Relaxed point defects in CaBiMgTaO6 (Pc)

Each is one defect in a periodic cell, named by the atoms that it adds and removes. Nearby atoms may have rearranged, and its site needn't be the most stable one. Unless it was free, the lattice is the bulk crystal's, which may come from another functional.

One O vacancy (Bi8Ca8Mg8O47Ta8, charge +2), loosely relaxed in r2SCAN:
79
Lattice="-10.9417 0 -0.0144 -5.4542 5.685 7.849 5.4542 5.685 -7.849" pbc="T T T"
O -3.797 5.404 -6.275
O 1.623 5.421 -6.292
Mg -5.548 4.266 -5.898
Ta 2.667 7.082 -5.918
O -6.656 5.988 -5.549
O -1.174 5.984 -5.504
Bi -5.425 7.424 -4.179
Ca 2.668 4.469 -4.079
Ca -2.742 4.577 -4.002
O -3.295 6.91 -3.983
Bi -0.069 7.345 -3.966
O 0.393 4.16 -3.892
O 2.2 6.853 -3.931
O -5.119 4.274 -3.826
O -1.735 3.229 -2.273
O -1.105 5.966 -2.349
O -7.207 8.852 -2.281
O -7.239 3.444 -2.245
O -1.755 8.925 -2.24
Ta -0.096 4.261 -2.026
Mg -2.819 7.099 -1.971
Mg -8.443 7.248 -1.954
Ta -5.578 9.888 -1.978
Ta -5.394 4.074 -1.934
O -4.486 2.511 -1.554
O -9.399 5.444 -1.587
O -4.05 5.431 -1.579
O 1.002 2.685 -1.543
O -4.498 8.318 -1.509
O 0.91 8.328 -1.531
Bi -8.317 4.089 -0.179
O -6.098 4.577 -0.121
Bi -2.817 9.681 -0.132
Ca -5.409 1.018 0.035
Ca 0.006 1.125 -0.034
O -7.749 1.565 0.015
O -2.307 1.599 0.039
O -0.574 4.48 -0.016
Ca -0.029 6.808 -0.004
O -7.727 7.141 -0.012
O -2.341 7.192 0.05
Bi -8.358 9.746 -0.028
O -6.119 10.163 -0.047
O -0.603 10.19 -0.04
Bi -2.709 4.006 0.078
Ca -5.368 6.795 0.083
O -9.295 5.415 1.568
O -3.795 5.399 1.617
O -9.879 8.175 1.641
O -4.44 2.463 1.671
O -4.413 8.179 1.704
O -9.977 2.388 1.75
Ta -8.171 1.442 1.886
Mg -10.963 4.267 1.943
Ta -8.243 7.085 1.871
Ta -2.781 7.121 1.946
Mg -5.541 9.919 1.946
Mg -5.513 4.247 1.969
O -1.756 3.079 2.305
O -7.184 3.04 2.369
O -12.081 5.961 2.353
O -6.614 5.976 2.351
O -7.197 8.702 2.351
O -1.687 8.694 2.353
Bi -10.999 7.265 3.788
Bi -5.567 7.339 3.846
Ca -13.656 4.57 3.897
Ca -8.195 4.556 3.885
O -8.801 6.845 3.858
O -3.312 6.909 3.903
O -10.5 4.003 3.954
O -5.027 4.107 3.983
O -12.009 5.927 5.415
O -6.547 5.974 5.478
Ta -5.542 4.279 5.854
Mg -13.729 7.109 5.868
Mg -8.23 7.078 5.868
O -14.853 5.399 6.302
O -9.397 5.36 6.284

One O vacancy (Bi8Ca8Mg8O47Ta8, charge +1, atomic moments summing to 0.7 μB), loosely relaxed in r2SCAN:
79
Lattice="-10.9417 0 -0.0144 -5.4542 5.685 7.849 5.4542 5.685 -7.849" pbc="T T T"
O -3.834 5.44 -6.32
O 1.663 5.416 -6.272
Mg -5.534 4.273 -5.907
Ta 2.699 7.086 -5.894
O -6.617 6.016 -5.502
O -1.199 5.964 -5.509
Bi -0.131 7.351 -4.099
Ca 2.682 4.495 -4.025
Ca -2.717 4.571 -4.002
O -3.404 6.866 -3.99
O 0.421 4.16 -3.906
O 2.264 6.897 -3.94
O -5.079 4.233 -3.847
Bi -5.579 7.081 -3.728
O -1.171 5.916 -2.402
O -1.674 3.152 -2.349
O -7.216 3.395 -2.26
O -7.225 8.893 -2.274
O -1.731 8.901 -2.245
Mg -8.255 1.442 -1.977
Ta -0.111 4.283 -2.047
Mg -2.805 7.09 -1.967
Mg -8.445 7.236 -1.955
Ta -5.402 4.099 -1.922
O -4.484 2.523 -1.57
O -4.032 5.437 -1.58
O -9.423 5.451 -1.601
O -4.529 8.278 -1.598
O 1.025 2.7 -1.547
O 0.945 8.366 -1.443
Bi -8.368 4.035 -0.164
O -6.066 4.524 -0.086
Bi -8.3 9.743 -0.073
Bi -2.82 9.696 -0.105
O -6.067 10.155 -0.057
Ca -5.422 1.027 0.033
Ca 0.004 1.148 -0.044
O -7.693 1.57 0.024
O -2.314 1.571 0.042
O -0.586 4.486 -0.043
Ca -10.956 6.79 0.022
O -7.723 7.181 -0.01
O -0.647 10.219 -0.033
Ca -5.379 6.782 0.055
O -2.327 7.198 0.051
Bi -2.706 4.001 0.157
O -9.817 2.564 1.499
O -9.308 5.436 1.533
O -3.805 5.408 1.624
O -4.473 2.42 1.711
O -9.883 8.177 1.656
O -4.42 8.176 1.67
Ta -8.291 1.459 1.873
Ta -8.244 7.085 1.872
Mg -5.535 9.92 1.941
Mg -10.956 4.21 1.967
Mg -5.531 4.246 1.969
Ta -2.787 7.143 1.95
O -1.845 3.177 2.181
O -12.084 5.985 2.333
O -1.709 8.731 2.345
O -6.633 5.963 2.364
O -7.189 8.696 2.354
O -7.146 2.976 2.483
Bi -10.995 7.281 3.792
Ca -8.203 4.548 3.904
Ca -2.707 4.589 3.897
O -8.8 6.847 3.857
O -3.303 6.919 3.898
Bi -5.586 7.344 3.874
O -10.513 4.131 3.954
O -5.006 4.108 3.994
O -12.015 5.955 5.44
O -6.54 5.961 5.472
Ta -11.008 4.234 5.812
Ta -5.524 4.26 5.857
Mg -8.225 7.083 5.872
O -14.854 5.414 6.305
O -9.369 5.354 6.27

One Ca vacancy (Bi8Ca7Mg8O48Ta8, charge -2), loosely relaxed in r2SCAN:
79
Lattice="-10.9417 0 -0.0144 -5.4542 5.685 7.849 5.4542 5.685 -7.849" pbc="T T T"
O 1.644 5.383 -6.275
O -3.733 5.331 -6.197
Mg -5.532 4.322 -5.926
Mg -0.075 4.269 -5.892
O -1.166 6.004 -5.488
O -6.714 5.925 -5.384
Ca -2.689 4.606 -3.977
O -3.343 6.876 -3.959
O 2.095 6.874 -3.959
Bi -5.561 7.347 -4.031
Bi -0.103 7.384 -4.005
O -5.008 4.145 -3.887
O 0.391 4.156 -3.89
Ca 2.711 4.574 -3.942
O -6.557 5.963 -2.362
O -1.091 5.961 -2.356
O -7.159 3.198 -2.318
O -1.724 3.207 -2.269
O -7.16 8.88 -2.313
O -1.718 8.906 -2.262
Mg -8.31 1.418 -1.952
Ta -0.056 4.233 -1.986
Ta -5.53 4.262 -2.021
Mg -8.279 7.131 -1.991
Mg -2.784 7.117 -1.975
O -4.488 2.649 -1.557
O 1.074 2.724 -1.634
O 0.995 8.349 -1.558
O -9.397 5.425 -1.542
O -3.923 5.398 -1.535
O -4.48 8.336 -1.535
Bi -8.332 4.005 -0.083
Bi -2.8 3.986 -0.085
O -6.098 4.481 -0.051
Ca 0.01 6.828 -0.074
Bi -8.335 9.743 -0.08
Bi -2.807 9.714 -0.08
Ca -5.409 1.111 0.008
O -7.734 1.526 0.024
O -2.443 1.543 0.036
O -0.609 4.518 -0.035
Ca -5.456 6.779 -0.031
O -2.293 7.241 0.048
O -7.751 7.26 0.036
O -0.586 10.101 -0.038
O -6.099 10.179 -0.049
O -9.283 5.414 1.525
O -3.818 5.407 1.55
O -4.448 8.149 1.644
O -9.911 8.161 1.621
O -9.873 2.52 1.731
O -4.437 2.467 1.694
Ta -8.311 1.422 1.872
Ta -2.75 1.406 1.898
Mg -10.998 4.246 1.938
Ta -8.275 7.12 1.912
Ta -2.795 7.105 1.925
Mg -5.526 4.236 1.955
O -7.2 3.027 2.345
O -6.64 5.982 2.348
O -1.73 3.03 2.379
O -12.122 5.969 2.374
O -7.197 8.706 2.389
O -1.742 8.714 2.389
Ca -8.15 4.548 3.875
Ca -2.761 4.555 3.928
O -8.823 6.867 3.866
O -3.345 6.873 3.877
Bi -5.57 7.337 3.863
Bi -11.05 7.351 3.861
O -5.047 4.134 3.97
O -10.473 4.152 3.968
O -6.612 5.912 5.373
O -12.012 5.962 5.462
Ta -10.989 4.26 5.837
Ta -5.525 4.337 5.895
Mg -8.231 7.096 5.885
O -14.764 5.327 6.163
O -9.379 5.392 6.3

One Mg vacancy (Bi8Ca8Mg7O48Ta8, charge -2), loosely relaxed in r2SCAN:
79
Lattice="-10.9417 0 -0.0144 -5.4542 5.685 7.849 5.4542 5.685 -7.849" pbc="T T T"
O 1.604 5.434 -6.389
O -3.909 5.463 -6.282
Ta -2.857 7.056 -5.956
Mg -5.538 4.264 -5.897
O -1.197 5.968 -5.462
O -6.693 5.984 -5.416
O 1.993 6.842 -4.091
O -3.393 6.88 -3.96
Bi -0.125 7.33 -3.955
O -4.978 4.045 -3.877
O 0.466 4.12 -3.881
Ca -2.714 4.587 -3.909
Bi -5.63 7.326 -3.881
Ca -8.18 4.721 -3.762
O -6.407 5.9 -2.413
O -1.081 5.938 -2.38
O -7.155 3.197 -2.272
O -1.727 3.192 -2.281
O -1.751 8.908 -2.3
O -7.221 9.078 -2.303
Mg -8.261 1.418 -1.969
Mg -2.796 1.435 -1.957
Ta -5.497 4.205 -1.994
Ta -0.041 4.204 -1.996
Mg -2.789 7.117 -1.966
O 0.951 2.554 -1.6
O -3.87 5.361 -1.553
O -4.527 8.292 -1.643
O -4.452 2.612 -1.502
O -9.413 5.256 -1.523
O 0.872 8.416 -1.444
Bi -8.28 9.441 -0.384
Ca -10.828 6.736 -0.088
Ca -5.475 6.797 -0.095
O -6.024 10.099 -0.057
Ca -10.906 1.113 -0.014
Ca -5.481 1.082 -0.009
O -7.767 1.538 0.035
O -2.253 1.547 0.041
Bi -8.29 4.034 0.001
Bi -2.821 4.005 -0.033
O -6.066 4.509 -0.043
O -0.608 4.454 -0.037
O -2.249 7.206 0.039
Bi -2.84 9.748 -0.032
O -0.685 10.26 -0.026
O -7.677 7.306 0.149
O -9.281 5.427 1.541
O -9.879 2.53 1.59
O -4.428 2.519 1.573
O -3.822 5.419 1.578
O -9.92 8.143 1.638
O -4.456 8.129 1.626
Ta -2.809 1.442 1.925
Ta -2.779 7.137 1.905
Mg -10.998 4.248 1.952
Mg -5.541 4.248 1.953
Ta -8.253 7.154 1.971
Mg -5.533 9.922 1.953
O -7.227 3.033 2.342
O -12.125 5.964 2.347
O -1.762 3.06 2.358
O -6.68 5.948 2.419
O -1.772 8.762 2.374
O -7.18 8.699 2.515
Ca -2.758 4.573 3.842
Bi -11.047 7.338 3.848
Ca -8.18 4.562 3.859
O -8.855 6.863 3.912
O -3.28 6.878 3.876
Bi -5.537 7.334 3.872
O -5.044 4.143 3.963
O -10.492 4.208 3.956
O -6.602 5.978 5.449
O -11.942 6.041 5.55
Ta -10.954 4.3 5.841
Ta -5.567 4.3 5.834
O -14.895 5.409 6.219
O -9.339 5.396 6.304

One Ta vacancy (Bi8Ca8Mg8O48Ta7, charge -5), loosely relaxed in r2SCAN:
79
Lattice="-10.9417 0 -0.0144 -5.4542 5.685 7.849 5.4542 5.685 -7.849" pbc="T T T"
O 1.582 5.457 -6.327
O -4.246 5.615 -6.048
Ta 2.566 7.157 -5.759
O -1.274 5.679 -5.656
O -6.825 5.942 -5.569
Bi -4.974 7.147 -4.597
Bi -0.848 7.303 -4.317
O -5.038 4.114 -3.878
O 0.507 4.106 -3.872
Ca -2.729 4.572 -3.884
Ca -8.156 4.651 -3.894
O 2.105 6.935 -3.949
O -2.96 6.952 -3.834
O -7.126 3.094 -2.409
O -1.121 5.886 -2.357
O -7.165 8.821 -2.389
O -1.707 3.2 -2.259
O -6.674 5.854 -2.338
O -1.705 8.916 -2.271
Ta -5.59 9.776 -2.064
Mg -2.795 1.441 -1.982
Ta 0.048 4.307 -1.99
Mg -8.272 7.154 -1.968
Ta 0.04 9.831 -1.957
Ta -5.638 4.312 -1.948
Mg -2.78 7.082 -1.854
O -4.515 2.572 -1.664
O 0.94 2.574 -1.594
O -9.421 5.41 -1.561
O -3.964 5.386 -1.585
O -4.43 8.283 -1.484
O 0.979 8.272 -1.525
Ca -5.31 1.06 -0.087
Ca -0.106 1.1 -0.083
O -7.652 1.373 -0.106
Bi -2.787 3.904 -0.092
Bi -2.911 9.765 -0.12
O -5.872 10.124 -0.104
O -0.654 10.156 -0.054
O -2.374 1.604 0.026
O -6.017 4.407 -0.022
O -0.622 4.503 -0.038
Ca -10.847 6.759 -0.03
Ca -5.469 6.761 0.016
O -7.733 7.252 0.033
O -2.193 7.238 0.078
Bi -8.289 3.547 0.478
Bi -8.092 10.692 0.455
O -10.087 2.629 1.477
O -3.823 5.45 1.539
O -4.52 2.489 1.582
O -9.294 5.437 1.593
O -4.398 8.164 1.584
O -9.947 8.152 1.67
Ta -8.253 7.183 1.842
Ta -2.77 7.107 1.936
Mg -11.112 9.89 1.929
Mg -11.057 4.326 1.975
Mg -5.464 4.307 1.986
Mg -5.434 9.861 1.97
O -1.859 3.139 2.27
O -7.22 3.306 2.345
O -6.613 6.045 2.339
O -12.141 5.978 2.405
O -7.196 8.728 2.42
O -1.773 8.729 2.446
O -10.395 4.012 3.928
Ca -13.639 4.576 3.91
O -3.374 6.848 3.885
O -8.751 6.948 3.881
O -4.99 4.22 4.005
Ca -8.172 4.689 3.99
Bi -5.614 7.308 3.981
Bi -10.959 7.436 3.969
O -12.024 5.828 5.402
O -6.564 5.968 5.503
Mg -13.733 7.123 5.814
O -9.321 5.369 6.179
O -14.902 5.436 6.339

One Bi vacancy (Bi7Ca8Mg8O48Ta8, charge -3), loosely relaxed in r2SCAN:
79
Lattice="-10.9417 0 -0.0144 -5.4542 5.685 7.849 5.4542 5.685 -7.849" pbc="T T T"
O 1.585 5.437 -6.319
O -3.922 5.5 -6.321
Mg -5.538 4.283 -5.88
Ta 2.773 7.081 -5.854
Ta -2.952 7.108 -5.846
O -6.751 5.916 -5.56
O -1.206 5.99 -5.581
Bi -0.123 7.362 -4.152
O 2.094 6.895 -3.96
O -3.164 6.983 -3.986
O -4.985 4.086 -3.901
O 0.469 4.161 -3.886
Ca -8.145 4.596 -3.937
Ca -2.726 4.625 -3.872
O -7.11 3.096 -2.418
O -1.132 5.913 -2.389
O -1.669 3.167 -2.317
O -6.713 5.805 -2.296
O -1.715 8.901 -2.291
O -7.265 8.936 -2.206
Ta -5.511 9.811 -2.067
Mg -8.266 1.426 -1.956
Mg -2.797 1.431 -1.959
Ta -0.046 4.295 -2.003
Ta -5.548 4.354 -2.035
Mg -8.249 7.085 -1.989
Mg -2.815 7.128 -1.992
Ta -0.072 9.905 -1.98
O -4.551 2.528 -1.681
O 0.996 2.645 -1.571
O -3.915 5.387 -1.599
O -9.465 5.428 -1.518
O 1.001 8.334 -1.504
O -4.445 8.325 -1.444
Bi -8.238 9.685 -0.149
O -6.049 10.133 -0.053
O -0.618 10.175 -0.055
Ca -5.476 1.082 -0.007
Ca 0.015 1.108 -0.035
O -7.742 1.608 0.033
O -2.313 1.56 0.042
Bi -2.817 3.979 0.046
O -5.972 4.4 -0.044
O -0.656 4.483 -0.03
Ca -10.901 6.768 -0.002
Ca -5.431 6.762 0.034
Bi -2.894 9.747 -0.023
Bi -8.256 3.907 0.066
O -2.258 7.229 0.054
O -7.714 7.291 0.052
O -9.839 2.63 1.426
O -3.829 5.428 1.546
O -9.288 5.449 1.562
O -9.87 8.208 1.581
O -4.415 8.178 1.637
O -4.504 2.416 1.707
Ta -2.732 7.125 1.942
Ta -8.282 7.154 1.94
Mg -5.536 9.945 1.949
Mg -11.013 4.213 1.994
Mg -5.512 4.253 1.951
O -1.873 3.171 2.21
O -7.259 3.142 2.271
O -6.615 6.007 2.333
O -12.149 5.967 2.375
O -1.735 8.743 2.381
O -7.21 8.756 2.417
Ca -13.644 4.588 3.897
Ca -8.198 4.566 3.893
O -8.749 6.881 3.883
O -3.345 6.869 3.886
Bi -5.573 7.368 3.888
O -5.014 4.116 3.969
O -10.496 4.155 3.958
Bi -11.013 7.394 4.111
O -12.026 5.91 5.507
O -6.535 5.955 5.474
O -14.856 5.397 6.264
O -9.375 5.352 6.26

One interstitial O atom (Bi8Ca8Mg8O49Ta8, charge -2), loosely relaxed in r2SCAN:
81
Lattice="-10.9417 0 -0.0144 -5.4542 5.685 7.849 5.4542 5.685 -7.849" pbc="T T T"
O -3.856 5.344 -6.169
O 1.586 5.536 -6.213
Ta -2.805 7.144 -5.791
O -6.587 5.996 -5.587
O -1.235 5.87 -5.476
O -1.976 8.187 -4.315
Ca -2.778 4.466 -4.007
O -3.697 6.587 -3.979
Bi -0.115 7.137 -3.95
O 2.456 7.077 -4.022
Bi -5.728 7.32 -3.994
O -5.094 4.004 -3.878
O 0.501 4.17 -3.921
Ca -8.138 4.639 -3.889
O -6.551 5.95 -2.466
O -1.64 3.165 -2.396
O -1.192 5.933 -2.428
O -7.136 8.94 -2.315
O -7.176 3.199 -2.161
Mg -2.853 7.129 -2.112
Mg -2.771 1.459 -1.952
Ta -0.019 4.23 -2.041
Ta -5.445 4.258 -1.965
Mg -8.258 7.202 -1.987
O -1.806 9.013 -2.027
Ta -0.036 9.895 -2.032
O -9.443 5.484 -1.758
O 0.906 8.246 -1.67
O 0.994 2.622 -1.596
O -3.932 5.405 -1.566
O -4.449 8.374 -1.597
O -4.463 2.647 -1.51
Bi -2.767 9.689 -0.169
Bi -8.21 4.066 -0.105
O -0.514 4.513 -0.097
O -6.068 4.719 -0.121
Ca 0.001 6.8 -0.06
Ca -5.41 6.897 -0.089
O -7.984 0.965 -0.014
Ca -10.842 1.104 0
Ca -5.618 1.224 0.026
O -2.172 1.571 0.002
O -7.752 7.186 -0.004
O -2.308 7.27 0.028
Bi -8.224 10.133 -0.023
O -5.958 10.209 -0.047
O -0.502 10.177 -0.045
Bi -2.734 4.015 0.104
O -7 2.826 1.226
O -4.309 2.588 1.496
O -9.248 5.411 1.548
O -9.809 2.53 1.603
O -3.806 5.418 1.571
O -4.431 8.164 1.625
O -9.946 8.102 1.666
Ta -8.248 7.125 1.833
Ta -2.79 1.418 1.877
Mg -5.544 4.218 1.862
Mg -10.929 4.282 1.926
Ta -2.78 7.152 1.934
Mg -10.991 9.925 1.944
Mg -5.474 9.928 1.939
O -1.741 3.203 2.144
O -12.091 6.013 2.263
O -7.15 8.677 2.339
O -6.682 5.917 2.386
O -1.751 8.754 2.405
Ca -2.773 4.508 3.832
Bi -10.971 7.332 3.806
Bi -5.612 7.308 3.85
O -5.125 4.039 3.913
O -10.463 4.271 3.936
O -3.317 6.854 3.857
O -8.772 6.962 3.869
Ca -8.159 4.648 3.992
O -6.544 5.949 5.425
O -12.017 5.983 5.51
Ta -10.976 4.323 5.805
Mg -13.732 7.104 5.816
O -14.868 5.352 6.091
O -9.308 5.411 6.237

One interstitial O atom (Bi8Ca8Mg8O49Ta8, charge -1, atomic moments summing to 0.9 μB), loosely relaxed in r2SCAN:
81
Lattice="-10.9417 0 -0.0144 -5.4542 5.685 7.849 5.4542 5.685 -7.849" pbc="T T T"
O 1.589 5.529 -6.275
O -3.87 5.345 -6.176
Ta -2.833 7.098 -5.841
O -6.602 5.987 -5.567
O -1.231 5.893 -5.467
Ca -2.776 4.483 -4.001
O -3.572 6.666 -3.952
O 2.35 6.994 -4.013
Bi -5.682 7.316 -3.988
O -5.083 4.043 -3.874
O 0.499 4.248 -3.903
Ca -8.125 4.618 -3.895
Bi -0.045 7.142 -3.942
O -6.549 5.956 -2.457
O -1.658 3.186 -2.377
O -1.151 5.957 -2.391
O -7.126 8.907 -2.349
O -7.172 3.184 -2.195
O -1.807 8.962 -2.114
Mg -2.78 1.472 -1.955
Ta -5.478 4.246 -1.967
Ta -0.043 4.225 -2.031
Mg -2.849 7.087 -2.009
Mg -8.244 7.187 -1.98
Ta -0.048 9.878 -2.036
O -9.398 5.447 -1.665
O 0.909 8.227 -1.69
O 0.985 2.618 -1.617
O -4.453 8.368 -1.567
O -4.466 2.652 -1.495
O -3.936 5.392 -1.534
Bi -2.8 9.675 -0.196
Bi -8.286 4.096 -0.102
O -0.52 4.501 -0.084
O -6.115 4.689 -0.115
Ca -5.428 6.884 -0.064
O -5.968 10.209 -0.057
O -0.528 10.152 -0.067
O -7.954 0.99 -0.014
Ca -10.863 1.089 -0.041
Ca -5.564 1.194 0.042
O -2.178 1.561 -0.004
Ca 0.006 6.799 -0.05
O -7.753 7.228 0.002
O -2.299 7.26 0.035
Bi -8.222 10.111 -0.047
Bi -2.768 4.022 0.082
O -6.97 2.824 1.343
O -4.295 2.592 1.505
O -9.231 5.407 1.522
O -9.825 2.508 1.578
O -3.81 5.421 1.564
O -4.422 8.178 1.633
O -9.952 8.103 1.667
Ta -8.241 7.162 1.841
Ta -2.772 1.418 1.864
Mg -5.523 4.249 1.875
Mg -10.94 4.271 1.931
Ta -2.78 7.152 1.933
Mg -11.002 9.918 1.935
Mg -5.473 9.941 1.941
O -1.723 3.148 2.21
O -12.097 6 2.286
O -7.156 8.712 2.334
O -6.667 5.95 2.382
O -1.738 8.74 2.414
O -7.439 2.656 3.332
Ca -2.766 4.514 3.839
Bi -10.987 7.356 3.802
O -5.119 4.031 3.907
O -10.453 4.232 3.932
O -3.333 6.845 3.856
O -8.774 6.987 3.863
Bi -5.591 7.305 3.858
Ca -8.183 4.724 4.009
O -6.537 5.949 5.426
O -12.024 5.959 5.491
Ta -10.982 4.306 5.794
Mg -13.731 7.099 5.813
O -14.87 5.34 6.099
O -9.312 5.41 6.213

One interstitial Ca atom (Bi8Ca9Mg8O48Ta8, charge +2), loosely relaxed in r2SCAN:
81
Lattice="-10.9417 0 -0.0144 -5.4542 5.685 7.849 5.4542 5.685 -7.849" pbc="T T T"
O 1.719 5.302 -6.184
O -3.877 5.371 -6.239
Ta -2.889 7.058 -5.957
Ta 2.726 7.093 -5.843
O -1.179 5.938 -5.524
O -6.653 5.984 -5.485
Bi -0.141 7.327 -4.1
Ca -2.725 4.585 -3.962
O -3.297 6.903 -3.997
O 2.075 6.875 -3.958
Bi -5.503 7.4 -4.005
O -5.036 4.194 -3.897
Ca 2.705 4.531 -3.949
O 0.423 4.108 -3.847
O -6.612 6.001 -2.4
O -1.116 5.952 -2.413
O -1.733 3.187 -2.263
O -7.183 8.875 -2.33
O -7.088 3.203 -2.159
O -1.697 8.883 -2.247
Ta -5.519 4.44 -2.084
Ta -5.522 9.853 -2.055
Mg -8.291 1.448 -1.952
Ta -0.156 4.28 -2.004
Mg -2.773 7.098 -1.989
Mg -8.307 7.178 -1.983
O -4.491 8.216 -1.712
O -3.857 5.386 -1.612
O -9.918 2.752 -1.483
O -9.472 5.509 -1.546
O -9.897 8.421 -1.481
O -4.516 2.68 -1.443
Ca -0.054 1.139 -0.078
Bi -2.881 4.014 -0.056
Bi -8.569 4.284 -0.059
Bi -2.692 9.575 -0.062
Bi -8.32 9.825 -0.099
O -5.937 9.959 -0.063
Ca -4.857 0.557 0.012
O -7.855 1.255 0.023
O -0.628 4.514 -0.032
O -6.012 4.741 -0.03
Ca -0.001 6.875 0.001
Ca -5.514 6.984 -0.036
O -0.602 10.176 -0.021
O -2.413 1.48 0.063
Ca -6.197 2.638 0.102
O -7.817 7.235 0.069
O -2.317 7.231 0.062
O -9.402 5.47 1.535
O -4.492 2.382 1.622
O -9.925 2.48 1.602
O -3.758 5.374 1.644
O -4.474 8.084 1.739
O -9.917 8.219 1.653
Mg -11.064 4.289 1.958
Ta -2.791 7.103 1.973
Ta -8.299 7.201 1.952
Mg -11.013 9.937 1.96
Mg -5.511 9.864 2.008
Mg -5.512 4.474 2.059
O -7.181 3.007 2.204
O -1.76 8.741 2.348
O -1.757 3.041 2.373
O -12.116 5.993 2.436
O -7.204 8.724 2.42
O -6.726 5.997 2.456
O -10.486 4.076 3.908
Ca -13.66 4.59 3.907
Ca -8.198 4.573 3.902
O -8.882 6.871 3.892
O -3.3 6.919 3.936
Bi -5.552 7.354 3.888
O -5.033 4.157 3.97
Bi -11.071 7.332 3.951
O -11.965 5.911 5.514
O -6.535 5.975 5.524
Ta -5.512 4.263 5.838
Mg -8.252 7.112 5.848
O -9.281 5.263 6.178
O -14.871 5.428 6.263

One interstitial Ca atom (Bi8Ca9Mg8O48Ta8, charge +1, atomic moments summing to 0.8 μB), loosely relaxed in r2SCAN:
81
Lattice="-10.9417 0 -0.0144 -5.4542 5.685 7.849 5.4542 5.685 -7.849" pbc="T T T"
O 1.714 5.303 -6.196
O -3.877 5.384 -6.24
Ta -2.891 7.05 -5.945
Ta 2.733 7.102 -5.855
O -1.188 5.965 -5.583
O -6.659 5.984 -5.491
Bi -0.144 7.335 -4.116
O -3.286 6.937 -3.989
O 2.08 6.87 -3.966
Bi -5.489 7.43 -4.049
O 0.397 4.105 -3.862
O -5.035 4.181 -3.909
Ca 2.686 4.531 -3.937
Ca -2.721 4.591 -3.944
O -1.11 5.936 -2.452
O -1.742 3.176 -2.309
O -6.613 5.983 -2.334
O -7.189 8.873 -2.299
O -1.675 8.851 -2.273
O -7.09 3.229 -2.153
Ta -5.509 4.461 -2.089
Mg -8.301 1.435 -1.956
Mg -2.758 7.098 -1.997
Mg -8.309 7.155 -1.989
Ta -5.514 9.836 -2.01
Ta -0.175 4.286 -1.946
O 0.851 2.537 -1.758
O -3.752 5.337 -1.774
O -4.486 8.209 -1.675
O -9.486 5.503 -1.609
O -4.551 2.577 -1.516
O -9.904 8.398 -1.47
Ca -0.024 1.117 -0.069
Bi -3.024 4.055 -0.063
Bi -8.354 9.698 -0.078
Ca -4.852 0.589 -0.014
O -8.006 1.421 0.009
Bi -8.662 4.299 -0.006
O -0.725 4.513 -0.041
O -5.559 4.701 -0.03
Ca -10.936 6.885 0.028
Ca -5.55 7.001 -0.001
Bi -2.708 9.583 0.002
O -5.941 9.964 -0.047
O -0.592 10.167 -0.023
O -2.398 1.484 0.06
Ca -6.254 2.691 0.096
O -2.31 7.206 0.056
O -7.822 7.278 0.059
O -4.503 2.363 1.615
O -9.476 5.528 1.553
O -9.871 8.263 1.609
O -10.017 2.422 1.731
O -3.689 5.369 1.747
O -4.423 8.116 1.697
Mg -11.1 4.304 1.961
Ta -2.767 7.103 1.985
Ta -8.259 7.187 1.978
Mg -11 9.935 1.966
Mg -5.515 9.869 2.001
Mg -5.473 4.494 2.079
O -7.196 3.025 2.219
O -1.755 8.777 2.301
O -1.769 3.046 2.41
O -6.762 5.968 2.384
O -7.206 8.744 2.393
O -12.089 6.023 2.453
O -10.502 4.071 3.928
Ca -13.648 4.617 3.941
Ca -8.185 4.565 3.909
O -8.873 6.868 3.896
O -3.253 6.972 3.946
O -5.01 4.117 3.973
Bi -11.043 7.349 4.033
Bi -5.477 7.443 4.024
O -6.543 5.951 5.516
O -11.959 5.92 5.557
Ta -5.521 4.262 5.833
Mg -8.236 7.111 5.851
O -9.281 5.249 6.175
O -14.852 5.381 6.239

One interstitial Mg atom (Bi8Ca8Mg9O48Ta8, charge +2), loosely relaxed in r2SCAN:
81
Lattice="-10.9417 0 -0.0144 -5.4542 5.685 7.849 5.4542 5.685 -7.849" pbc="T T T"
O -3.85 5.485 -6.362
O 1.665 5.321 -6.261
Mg -5.543 4.268 -5.895
Ta 2.681 7.083 -5.898
O -1.167 5.934 -5.519
O -6.687 5.967 -5.508
O -3.246 6.964 -4.056
Bi -0.149 7.332 -4.066
Ca 2.679 4.531 -3.986
O 2.054 6.86 -3.988
Bi -5.522 7.323 -3.988
O 0.398 4.103 -3.853
O -4.997 4.209 -3.887
Ca -2.699 4.612 -3.942
O -1.134 5.935 -2.421
O -6.612 5.987 -2.389
O -7.156 3.224 -2.34
O -7.195 8.829 -2.342
O -1.667 8.89 -2.261
O -1.767 3.19 -2.244
Ta -5.577 4.348 -2.073
Ta -5.526 9.81 -2.069
Ta -0.145 4.268 -1.985
Mg -8.319 7.128 -1.998
Mg -2.772 7.097 -1.992
Mg -8.213 1.452 -1.918
O -4.498 8.177 -1.744
O -3.9 5.367 -1.607
O 1.003 2.703 -1.511
O -9.492 5.486 -1.547
O -9.892 8.405 -1.458
O -4.712 2.675 -1.266
Ca -0.052 1.142 -0.055
Bi -2.887 4.027 -0.067
Ca -5.506 6.92 -0.056
Bi -8.331 9.667 -0.113
O -5.976 9.889 -0.083
Ca -5.13 0.594 -0.045
O -7.456 1.528 0.023
O -2.406 1.491 0.036
Bi -8.53 4.24 -0.041
O -0.635 4.505 -0.033
O -6.115 4.673 -0.019
Ca -10.943 6.855 0.011
O -2.328 7.218 0.05
Bi -2.727 9.635 -0.048
O -0.609 10.183 -0.012
O -7.81 7.224 0.086
Mg -6.048 2.835 0.392
O -9.811 2.541 1.484
O -4.528 2.396 1.587
O -3.785 5.383 1.615
O -9.378 5.464 1.558
O -9.895 8.242 1.645
O -4.479 8.085 1.731
Ta -8.262 1.405 1.84
Mg -11.047 4.255 1.941
Ta -2.803 7.106 1.95
Ta -8.287 7.181 1.988
Mg -5.528 9.854 1.993
O -7.093 3.076 2.214
Mg -5.501 4.528 2.161
O -1.755 8.735 2.323
O -1.752 3.005 2.355
O -12.113 5.979 2.398
O -7.222 8.736 2.427
O -6.718 6.021 2.503
O -10.502 4.023 3.892
Ca -8.212 4.539 3.895
Ca -13.612 4.584 3.897
O -8.904 6.867 3.918
O -3.283 6.904 3.926
Bi -11.111 7.309 3.918
Bi -5.507 7.38 3.94
O -4.96 4.162 4.011
O -11.975 5.865 5.468
O -6.528 5.971 5.537
Ta -5.497 4.281 5.86
Mg -8.249 7.069 5.87
O -9.329 5.261 6.201
O -14.843 5.443 6.333
